Relaxed structures from a DFT study of one Mn atom on free-standing monolayer 1H-WSe2 with O in place of one Se of the upper face

They can include metastable forms and reference structures, such as a clean host or a free molecule. Learned potentials proposed many of the starting structures, and made any amorphous part.

A slab (MnOSe53W27, net moment 1 μB), relaxed in r2SCAN+rVV10:
82
Lattice="14.8463 8.5715 0 -14.8463 8.5715 0 0 0 17" pbc="T T F"
Se 14.833 8.564 6.105
Se -1.674 2.844 6.284
Se 1.645 2.844 6.284
Se 4.944 2.856 6.32
Se -6.615 5.712 6.331
Se -3.317 5.699 6.328
Se -0.012 5.703 6.318
Se 3.29 5.702 6.331
Se 6.591 5.711 6.335
Se 9.889 5.708 6.318
Se -11.562 8.581 6.283
Se -8.263 8.571 6.328
Se -4.961 8.565 6.337
Se -1.663 8.557 6.335
Se 1.638 8.559 6.335
Se 4.935 8.564 6.337
Se 8.24 8.573 6.328
Se 11.533 8.577 6.284
Se -6.606 11.423 6.335
Se -3.305 11.42 6.331
Se -0.014 11.412 6.32
Se 3.28 11.42 6.328
Se 6.579 11.422 6.331
Se 9.867 11.432 6.304
Se -1.654 14.275 6.284
Se 1.622 14.272 6.283
Se 4.936 14.279 6.31
W 1.552 0.9 7.886
W 13.276 9.464 7.875
W -0.017 15.327 7.886
W -3.324 3.767 7.961
W -0.008 3.772 7.965
W 3.278 3.778 7.976
W 6.587 3.804 7.997
W -1.659 6.643 7.992
W 1.636 6.646 7.994
W -8.275 6.664 7.989
W -4.961 6.657 7.998
W 4.937 6.657 8
W 8.252 6.665 7.992
W -9.931 9.523 7.978
W -6.615 9.517 8.001
W -3.309 9.517 8
W -0.013 9.515 7.997
W 3.284 9.519 8.001
W 6.588 9.518 7.998
W 9.91 9.544 7.961
W -4.95 12.381 7.994
W -1.645 12.393 7.976
W 1.621 12.389 7.978
W 4.925 12.383 7.989
W 8.232 12.375 7.992
W -3.283 15.242 7.965
W 3.264 15.244 7.95
O 0 17.128 8.984
Se 1.595 2.756 9.627
Se -3.305 5.668 9.647
Se -0.011 5.672 9.648
Se 9.916 5.723 9.648
Se -11.656 8.571 9.608
Se 8.273 8.578 9.647
Se 4.902 14.298 9.642
Se -1.602 14.362 9.627
Se 1.583 14.358 9.608
Se -1.6 2.758 9.65
Se 4.923 2.843 9.654
Se -6.622 5.71 9.657
Se 3.28 5.68 9.655
Se 6.597 5.712 9.661
Se -8.288 8.569 9.655
Se -4.961 8.563 9.666
Se -1.661 8.552 9.661
Se 1.636 8.556 9.662
Se 4.938 8.565 9.666
Se 11.646 8.556 9.651
Se -6.604 11.427 9.662
Se -3.291 11.441 9.656
Se -0.013 11.436 9.654
Se 3.269 11.443 9.655
Se 6.578 11.429 9.657
Se 9.89 11.418 9.659
Mn 14.163 8.95 10.895

A slab (MnOSe53W27, net moment 3 μB), relaxed in r2SCAN+rVV10:
82
Lattice="14.8463 8.5715 0 -14.8463 8.5715 0 0 0 17" pbc="T T F"
Se -1.691 14.24 6.325
Se 1.671 14.24 6.324
Se -0.011 17.086 6.311
Se -1.67 2.852 6.359
Se 1.649 2.851 6.359
Se -6.62 5.707 6.395
Se -3.322 5.708 6.378
Se -0.011 5.717 6.36
Se 3.3 5.707 6.378
Se 6.599 5.707 6.395
Se 9.894 5.717 6.391
Se -11.592 8.586 6.389
Se -8.281 8.57 6.4
Se -4.979 8.562 6.389
Se -1.671 8.56 6.369
Se 1.649 8.56 6.369
Se 4.958 8.561 6.389
Se 8.26 8.57 6.4
Se 11.571 8.587 6.388
Se -9.906 11.418 6.393
Se -6.614 11.421 6.394
Se -3.324 11.407 6.371
Se -0.011 11.4 6.355
Se 3.303 11.407 6.371
Se 6.593 11.421 6.394
Se 9.885 11.418 6.393
Se 4.932 14.288 6.391
W -0.009 15.153 7.942
W -1.574 0.964 8.018
W 1.552 0.964 8.018
W -3.307 3.805 8.044
W -0.011 3.81 8.02
W 3.286 3.804 8.045
W -1.662 6.658 8.035
W 1.641 6.658 8.035
W -3.317 9.511 8.044
W -0.01 9.505 8.03
W 3.295 9.51 8.043
W -4.954 12.374 8.05
W -1.657 12.357 8.015
W 1.636 12.357 8.014
W 4.933 12.374 8.049
W -3.279 15.238 8.04
W 3.258 15.237 8.04
W 6.587 3.804 8.061
W -8.269 6.664 8.061
W -4.965 6.658 8.054
W 4.944 6.658 8.054
W 8.248 6.664 8.061
W -9.94 9.52 8.063
W -6.623 9.517 8.062
W 6.602 9.517 8.061
W 9.919 9.52 8.063
W 8.238 12.375 8.061
O -0.012 0.371 9.222
Se -1.637 2.852 9.7
Se 1.616 2.852 9.7
Se 4.925 2.853 9.723
Se -6.614 5.71 9.725
Se -3.304 5.707 9.711
Se -0.011 5.705 9.696
Se 3.283 5.707 9.711
Se 6.593 5.71 9.725
Se -11.658 8.573 9.711
Se -8.284 8.569 9.728
Se -4.964 8.564 9.719
Se -1.659 8.559 9.702
Se 1.638 8.559 9.702
Se 4.943 8.564 9.718
Se 8.263 8.569 9.728
Se 11.637 8.574 9.711
Se -6.605 11.426 9.723
Se -3.298 11.42 9.704
Se -0.011 11.408 9.69
Se 3.277 11.42 9.703
Se 6.584 11.426 9.723
Se 9.901 11.425 9.722
Se -4.935 14.286 9.711
Se -1.637 14.286 9.698
Se 1.618 14.284 9.699
Se 4.915 14.286 9.711
Mn -0.006 16.248 10.688

A slab (MnOSe53W27, net moment 3 μB), relaxed in r2SCAN+rVV10:
82
Lattice="14.8463 8.5715 0 -14.8463 8.5715 0 0 0 17" pbc="T T F"
Se -0.046 0.178 6.637
Se 1.64 3.087 6.742
Se -1.699 3.044 6.776
Se 5.124 14.15 6.835
Se -6.565 5.682 6.95
Se -3.334 5.76 6.93
Se -0.027 5.837 6.892
Se 3.299 5.761 6.928
Se -11.672 8.491 6.935
Se -8.308 8.523 6.943
Se 8.264 8.522 6.944
Se 11.579 8.528 6.949
Se -5 8.568 6.943
Se -1.694 8.608 6.939
Se 1.656 8.599 6.939
Se 4.97 8.551 6.944
Se -9.95 11.385 6.925
Se -3.364 11.411 6.938
Se -0.011 11.398 6.908
Se 3.354 11.376 6.942
Se 9.903 11.399 6.928
Se 1.783 14.149 6.86
Se -5.112 14.186 6.853
Se -1.747 14.234 6.931
Se 6.544 5.676 6.95
Se -6.675 11.369 6.952
Se 6.655 11.35 6.951
W 1.492 1.326 8.43
Mn -1.208 15.961 8.427
W 1.223 15.968 8.438
W -1.575 1.247 8.457
W -0.028 3.91 8.519
W -3.296 3.83 8.575
W 3.244 3.83 8.566
W -8.234 6.603 8.61
W 8.212 6.61 8.612
W -4.961 6.675 8.616
W -1.679 6.706 8.591
W 1.635 6.698 8.589
W 4.932 6.663 8.616
W -9.986 9.477 8.579
W -6.665 9.473 8.617
W -3.362 9.525 8.612
W -0.017 9.533 8.601
W 3.333 9.5 8.614
W 6.63 9.462 8.622
W 9.92 9.497 8.592
W -8.322 12.336 8.609
W -1.651 12.304 8.581
W 1.648 12.278 8.585
W 5.031 12.33 8.611
W 8.284 12.341 8.614
W -5.039 12.358 8.608
W 3.572 14.95 8.566
W -3.547 15.04 8.568
O -0.045 0.236 9.463
Se -11.807 8.494 10.101
Se 11.701 8.535 10.126
Se -1.641 14.331 10.111
Se 4.85 2.799 10.248
Se -0.025 5.767 10.241
Se 1.676 14.238 10.202
Se -1.623 2.934 10.264
Se 1.568 2.955 10.273
Se -6.57 5.682 10.282
Se -3.306 5.724 10.263
Se 3.268 5.716 10.259
Se 6.547 5.67 10.28
Se -8.346 8.531 10.263
Se 4.963 8.547 10.297
Se 8.297 8.525 10.278
Se -4.995 8.568 10.291
Se -1.683 8.592 10.265
Se 1.643 8.581 10.266
Se -6.676 11.377 10.276
Se -3.338 11.434 10.265
Se -0.013 11.417 10.274
Se 3.328 11.399 10.268
Se 6.655 11.36 10.286
Se 9.943 11.39 10.263
Se -5.065 14.206 10.344
Se 5.074 14.175 10.363

A slab (MnOSe53W27, net moment 1 μB), relaxed in r2SCAN+rVV10:
82
Lattice="14.8463 8.5715 0 -14.8463 8.5715 0 0 0 17" pbc="T T F"
Se 14.839 8.568 5.424
Mn 14.835 8.565 7.634
Se -1.62 2.761 8.24
Se 1.595 2.761 8.24
Se 4.924 2.843 8.243
Se -6.616 5.709 8.242
Se -3.301 5.679 8.244
Se -0.012 5.675 8.244
Se 3.276 5.679 8.244
Se 6.591 5.709 8.243
Se 9.913 5.724 8.244
Se -11.658 8.574 8.24
Se -8.291 8.57 8.244
Se -4.961 8.565 8.245
Se -1.661 8.56 8.243
Se 1.636 8.56 8.243
Se 4.936 8.565 8.245
Se 8.266 8.57 8.244
Se 11.633 8.574 8.24
Se -6.608 11.426 8.243
Se -3.292 11.446 8.244
Se -0.013 11.437 8.242
Se 3.267 11.446 8.244
Se 6.583 11.426 8.243
Se 9.898 11.415 8.242
Se 4.908 14.296 8.244
Se -1.605 14.36 8.24
Se 1.58 14.36 8.24
W 1.467 0.848 9.9
W -3.287 3.762 9.907
W -0.013 3.751 9.908
W 3.261 3.762 9.908
W 6.583 3.801 9.906
W -4.956 6.65 9.905
W -1.659 6.645 9.905
W 1.634 6.645 9.905
W 4.931 6.65 9.905
W -8.276 6.665 9.905
W 8.251 6.665 9.905
W 11.58 6.686 9.908
W 13.355 9.419 9.9
W -9.958 9.516 9.908
W -6.623 9.518 9.905
W -3.305 9.527 9.905
W -0.013 9.521 9.906
W 3.28 9.527 9.905
W 6.598 9.518 9.905
W 9.933 9.516 9.907
W -4.95 12.385 9.905
W -1.639 12.417 9.907
W 1.615 12.417 9.907
W 4.925 12.385 9.905
W 8.239 12.373 9.906
W 3.241 15.258 9.908
W -0.012 15.428 9.9
O 14.834 8.565 11.027
Se -1.625 2.761 11.576
Se 1.6 2.761 11.576
Se 4.922 2.842 11.569
Se -6.616 5.71 11.568
Se -3.303 5.681 11.567
Se -0.013 5.679 11.565
Se 3.278 5.681 11.567
Se 6.591 5.71 11.568
Se 9.91 5.722 11.565
Se -11.656 8.578 11.576
Se -8.288 8.571 11.567
Se -4.961 8.565 11.564
Se -1.661 8.56 11.568
Se 1.636 8.56 11.568
Se 4.936 8.565 11.564
Se 8.264 8.571 11.567
Se 11.631 8.578 11.576
Se -6.607 11.425 11.568
Se -3.293 11.444 11.567
Se -0.012 11.438 11.569
Se 3.268 11.444 11.567
Se 6.582 11.425 11.568
Se 9.899 11.414 11.569
Se 4.912 14.294 11.565
Se -1.603 14.356 11.576
Se 1.578 14.356 11.576

A slab (MnOSe53W27, net moment 3 μB), relaxed in r2SCAN+rVV10:
82
Lattice="14.8463 8.5715 0 -14.8463 8.5715 0 0 0 17" pbc="T T F"
Se -0.045 0.031 6.314
Se -1.669 2.909 6.325
Se 11.497 8.57 6.325
Se 1.65 2.822 6.389
Se -4.969 2.874 6.354
Se 4.944 2.867 6.393
Se -9.89 5.715 6.359
Se -6.599 5.732 6.368
Se -3.306 5.74 6.371
Se 0.003 5.71 6.391
Se 3.291 5.698 6.401
Se 6.594 5.716 6.394
Se 9.907 5.721 6.391
Se -11.543 8.585 6.359
Se -8.243 8.588 6.378
Se -4.943 8.596 6.389
Se -1.649 8.583 6.394
Se 1.643 8.568 6.394
Se 4.935 8.562 6.389
Se 8.226 8.572 6.371
Se -6.594 11.444 6.395
Se -0.006 11.435 6.393
Se 3.292 11.424 6.377
Se 6.587 11.428 6.368
Se -3.285 11.452 6.401
Se -1.615 14.311 6.389
Se 1.645 14.283 6.359
W -1.72 0.999 7.944
W -6.611 3.822 8.029
W -3.317 3.822 8.014
W -0.012 3.786 8.041
W -11.542 6.669 8.02
W -8.25 6.675 8.034
W -4.953 6.682 8.043
W -1.653 6.668 8.049
W 8.249 6.677 8.05
W 11.566 6.696 8.041
W -13.224 9.445 8.02
W -9.899 9.526 8.044
W 6.588 9.527 8.043
W 9.882 9.541 8.014
W 1.651 12.388 8.044
W 4.945 12.386 8.034
W 0.059 15.309 8.02
W 3.284 3.787 8.063
W 6.597 3.814 8.061
W 1.647 6.661 8.061
W 4.941 6.66 8.061
W -6.598 9.536 8.054
W -3.293 9.542 8.061
W 0 9.53 8.061
W 3.293 9.525 8.054
W -4.941 12.394 8.062
W -1.633 12.413 8.063
O -14.514 8.384 9.225
Se -1.658 2.842 9.7
Se 1.606 2.772 9.712
Se -4.963 2.87 9.69
Se -9.901 5.721 9.695
Se -6.606 5.722 9.701
Se -3.309 5.711 9.703
Se -0.007 5.697 9.711
Se 3.289 5.696 9.728
Se 6.603 5.722 9.723
Se 9.914 5.737 9.712
Se -11.557 8.556 9.7
Se -8.252 8.573 9.71
Se -4.949 8.582 9.718
Se -1.65 8.572 9.723
Se 1.648 8.572 9.725
Se 4.945 8.574 9.718
Se 8.251 8.589 9.703
Se 11.561 8.594 9.7
Se -9.903 11.421 9.723
Se -6.595 11.437 9.725
Se 0.008 11.445 9.722
Se 3.301 11.439 9.71
Se 6.592 11.439 9.701
Se -3.284 11.455 9.728
Se 1.662 14.31 9.7
Se -1.593 14.374 9.712
Mn -0.769 0.449 10.686

A slab (MnOSe53W27, net moment 3 μB), relaxed in r2SCAN+rVV10:
82
Lattice="14.8463 8.5715 0 -14.8463 8.5715 0 0 0 17" pbc="T T F"
Se 1.678 2.897 6.323
Se -14.792 8.59 6.312
Se -11.488 8.557 6.323
Se -1.641 2.809 6.388
Se -4.936 2.854 6.392
Se -6.585 5.703 6.392
Se -3.282 5.685 6.399
Se 0.005 5.697 6.389
Se 3.315 5.728 6.369
Se 6.607 5.719 6.367
Se -4.926 8.549 6.387
Se -8.217 8.559 6.369
Se -1.634 8.555 6.393
Se 1.658 8.57 6.392
Se 4.952 8.584 6.387
Se 8.252 8.575 6.376
Se 11.552 8.572 6.358
Se -9.868 11.433 6.352
Se -6.579 11.415 6.367
Se -3.283 11.411 6.376
Se 0.015 11.422 6.392
Se 3.293 11.439 6.399
Se 6.603 11.431 6.393
Se -4.947 14.274 6.358
Se -1.636 14.27 6.358
Se 1.623 14.298 6.388
Se 4.948 14.28 6.389
W -13.117 9.557 7.941
W 0.02 3.773 8.039
W 3.326 3.809 8.012
W -11.557 6.683 8.039
W -8.24 6.664 8.048
W 1.662 6.655 8.048
W 4.961 6.669 8.041
W 8.259 6.662 8.033
W 13.234 9.433 8.018
W -9.873 9.528 8.012
W -6.579 9.514 8.041
W 9.907 9.513 8.043
W -8.227 12.38 8.027
W -4.936 12.373 8.033
W -1.642 12.376 8.043
W -3.295 15.227 8.019
W -0.049 15.297 8.019
W -3.275 3.773 8.062
W -4.932 6.647 8.06
W -1.638 6.648 8.06
W -3.285 9.512 8.052
W 0.009 9.517 8.06
W 3.302 9.529 8.06
W 6.607 9.523 8.052
W 1.641 12.401 8.062
W 4.95 12.381 8.06
W 8.258 12.373 8.06
O -0.321 16.945 9.223
Se -1.596 2.759 9.711
Se 1.666 2.829 9.697
Se -9.905 5.724 9.71
Se -6.594 5.709 9.721
Se -3.28 5.683 9.726
Se 0.016 5.684 9.71
Se 3.317 5.698 9.701
Se 6.614 5.709 9.7
Se 11.566 8.543 9.699
Se -11.552 8.581 9.697
Se -8.242 8.576 9.701
Se -4.936 8.561 9.717
Se -1.639 8.559 9.723
Se 1.658 8.559 9.721
Se 4.957 8.569 9.717
Se 8.261 8.56 9.709
Se -9.875 11.429 9.688
Se -6.584 11.426 9.7
Se -3.292 11.426 9.709
Se 0.001 11.432 9.721
Se 3.293 11.442 9.726
Se 6.604 11.425 9.723
Se 9.912 11.408 9.721
Se -4.937 14.28 9.694
Se -1.653 14.297 9.699
Se 1.602 14.362 9.711
Mn -14.068 9.008 10.688

A slab (MnOSe53W27, net moment 3 μB), relaxed in r2SCAN+rVV10:
82
Lattice="14.8463 8.5715 0 -14.8463 8.5715 0 0 0 17" pbc="T T F"
Se 14.843 8.569 6.108
Se -1.666 2.845 6.285
Se 1.66 2.845 6.285
Se -6.605 5.715 6.337
Se -3.307 5.707 6.33
Se -0.003 5.711 6.312
Se 3.301 5.707 6.33
Se 6.599 5.715 6.337
Se 9.898 5.715 6.32
Se -11.551 8.579 6.286
Se -8.253 8.575 6.333
Se -4.953 8.568 6.338
Se -1.655 8.563 6.332
Se 1.649 8.563 6.333
Se 4.947 8.568 6.338
Se 8.247 8.575 6.333
Se 11.545 8.579 6.286
Se -9.892 11.43 6.322
Se -6.595 11.429 6.337
Se -3.292 11.426 6.33
Se -0.003 11.405 6.304
Se 3.286 11.426 6.33
Se 6.589 11.429 6.337
Se 9.886 11.43 6.322
Se -1.642 14.276 6.286
Se 1.636 14.276 6.286
Se 4.943 14.287 6.32
W -13.281 9.47 7.889
W 13.275 9.47 7.889
W -0.003 15.343 7.877
W -3.297 3.786 7.98
W -0.003 3.781 7.952
W 3.291 3.786 7.98
W 6.598 3.808 7.999
W -1.65 6.65 7.991
W 1.644 6.65 7.991
W -11.573 6.684 7.967
W -8.263 6.67 7.995
W -4.95 6.661 8.002
W 4.945 6.661 8.002
W 8.257 6.67 7.995
W 11.567 6.684 7.967
W -9.926 9.527 7.978
W -6.603 9.524 8.002
W -3.3 9.523 7.999
W -0.003 9.519 7.994
W 3.294 9.523 7.999
W 6.597 9.524 8.002
W 9.92 9.527 7.978
W -4.939 12.391 7.994
W -1.614 12.385 7.962
W 1.609 12.385 7.962
W 4.933 12.391 7.994
W 8.243 12.379 7.999
O -0.003 0.013 8.987
Se -1.611 2.768 9.61
Se 1.605 2.768 9.61
Se -0.003 5.673 9.644
Se 9.924 5.73 9.65
Se -11.651 8.58 9.629
Se 11.645 8.58 9.629
Se -3.271 11.452 9.648
Se 3.265 11.452 9.648
Se 4.917 14.302 9.649
Se 4.933 2.847 9.656
Se -6.609 5.715 9.663
Se -3.293 5.686 9.656
Se 3.287 5.686 9.656
Se 6.603 5.715 9.663
Se -8.278 8.577 9.657
Se -4.95 8.57 9.668
Se -1.65 8.559 9.659
Se 1.644 8.558 9.659
Se 4.944 8.57 9.668
Se 8.272 8.577 9.657
Se -6.591 11.434 9.663
Se -0.003 11.431 9.662
Se 6.585 11.434 9.662
Se 9.907 11.419 9.656
Se -1.605 14.383 9.653
Se 1.599 14.383 9.652
Mn -0.003 16.359 10.892
